Relaxed crystal structures

Ba3Sc2O5I2 (I4/mmm), relaxed in HSE06+D3:
{"group": "I4/mmm", "cell": {"a": 4.2, "c": 27.337}, "sites": [["Ba", "2a", 0, 0, 0], ["Ba", "4e", 0, 0, 0.1404], ["Sc", "4e", 0, 0, 0.4287], ["O", "2b", 0, 0, 0.5], ["O", "8g", 0, 0.5, 0.0801], ["I", "4e", 0, 0, 0.2991]]}

Ra3Sc2O5I2 (I4/mmm), relaxed in HSE06+D3:
{"group": "I4/mmm", "cell": {"a": 4.246, "c": 28.048}, "sites": [["Ra", "2a", 0, 0, 0], ["Ra", "4e", 0, 0, 0.1412], ["Sc", "4e", 0, 0, 0.4304], ["O", "2b", 0, 0, 0.5], ["O", "8g", 0, 0.5, 0.0789], ["I", "4e", 0, 0, 0.2973]]}

Ba3Sc2O5Br2 (I4/mmm), relaxed in HSE06+D3:
{"group": "I4/mmm", "cell": {"a": 4.186, "c": 25.073}, "sites": [["Ba", "2a", 0, 0, 0], ["Ba", "4e", 0, 0, 0.1537], ["Sc", "4e", 0, 0, 0.4221], ["O", "2b", 0, 0, 0.5], ["O", "8g", 0, 0.5, 0.0876], ["Br", "4e", 0, 0, 0.2954]]}

Sr3Sc2O5Br2 (I4/mmm), relaxed in HSE06+D3:
{"group": "I4/mmm", "cell": {"a": 4.084, "c": 24.279}, "sites": [["Sr", "2a", 0, 0, 0], ["Sr", "4e", 0, 0, 0.152], ["Sc", "4e", 0, 0, 0.4197], ["O", "2b", 0, 0, 0.5], ["O", "8g", 0, 0.5, 0.0905], ["Br", "4e", 0, 0, 0.2956]]}

Sr3Sc2O5I2 (I4/mmm), relaxed in HSE06+D3:
{"group": "I4/mmm", "cell": {"a": 4.102, "c": 26.686}, "sites": [["Sr", "2a", 0, 0, 0], ["Sr", "4e", 0, 0, 0.1371], ["Sc", "4e", 0, 0, 0.4271], ["O", "2b", 0, 0, 0.5], ["O", "8g", 0, 0.5, 0.0817], ["I", "4e", 0, 0, 0.3025]]}

Ba3Sc2O5Cl2 (I4/mmm), relaxed in HSE06+D3:
{"group": "I4/mmm", "cell": {"a": 4.164, "c": 24.166}, "sites": [["Ba", "2a", 0, 0, 0], ["Ba", "4e", 0, 0, 0.1602], ["Sc", "4e", 0, 0, 0.419], ["O", "2b", 0, 0, 0.5], ["O", "8g", 0, 0.5, 0.0914], ["Cl", "4e", 0, 0, 0.2957]]}
